Relaxed crystal structures

Co2MnGa (Fm-3m), relaxed in PBE:
{"group": "Fm-3m", "cell": {"a": 5.716}, "sites": [["Co", "8c", 0.25, 0.25, 0.25], ["Mn", "4b", 0.5, 0.5, 0.5], ["Ga", "4a", 0, 0, 0]]}

Fe3Co3Ga2 (Pn-3m), relaxed in PBE:
{"group": "Pn-3m", "origin": 2, "cell": {"a": 5.722}, "sites": [["Fe", "2a", 0.25, 0.25, 0.25], ["Ga", "4b", 0, 0, 0], ["Fe", "4c", 0.5, 0.5, 0.5], ["Co", "6d", 0.25, 0.75, 0.75]]}

Fe2CoGa (P-43m), relaxed in PBE:
{"group": "P-43m", "cell": {"a": 5.734}, "sites": [["Fe", "1a", 0, 0, 0], ["Fe", "3d", 0.5, 0, 0], ["Co", "1b", 0.5, 0.5, 0.5], ["Co", "3c", 0, 0.5, 0.5], ["Ga", "4e", 0.253, 0.253, 0.253], ["Fe", "4e", 0.7507, 0.7507, 0.7507]]}

Fe7Co5Ga4 (P-43m), relaxed in PBE:
{"group": "P-43m", "cell": {"a": 5.725}, "sites": [["Co", "1a", 0, 0, 0], ["Fe", "3d", 0.5, 0, 0], ["Co", "1b", 0.5, 0.5, 0.5], ["Co", "3c", 0, 0.5, 0.5], ["Ga", "4e", 0.2514, 0.2514, 0.2514], ["Fe", "4e", 0.751, 0.751, 0.751]]}

Fe3Co3Ga2 (Im-3m), relaxed in PBE:
{"group": "Im-3m", "cell": {"a": 7.254}, "sites": [["Ga", "8c", 0.25, 0.25, 0.25], ["Fe", "12d", 0.25, 0, 0.5], ["Co", "12e", 0.2539, 0, 0]]}

Mn2CoGa (F-43m), relaxed in PBE:
{"group": "F-43m", "cell": {"a": 5.766}, "sites": [["Ga", "4a", 0, 0, 0], ["Mn", "4b", 0.5, 0.5, 0.5], ["Mn", "4c", 0.25, 0.25, 0.25], ["Co", "4d", 0.75, 0.75, 0.75]]}

Co2FeGa (Pm-3m), relaxed in PBE:
{"group": "Pm-3m", "cell": {"a": 5.729}, "sites": [["Ga", "1a", 0, 0, 0], ["Ga", "3d", 0.5, 0, 0], ["Fe", "1b", 0.5, 0.5, 0.5], ["Fe", "3c", 0, 0.5, 0.5], ["Co", "8g", 0.2557, 0.2557, 0.2557]]}

Fe2CoGa (Fm-3m), relaxed in PBE:
{"group": "Fm-3m", "cell": {"a": 5.768}, "sites": [["Fe", "8c", 0.25, 0.25, 0.25], ["Co", "4b", 0.5, 0.5, 0.5], ["Ga", "4a", 0, 0, 0]]}
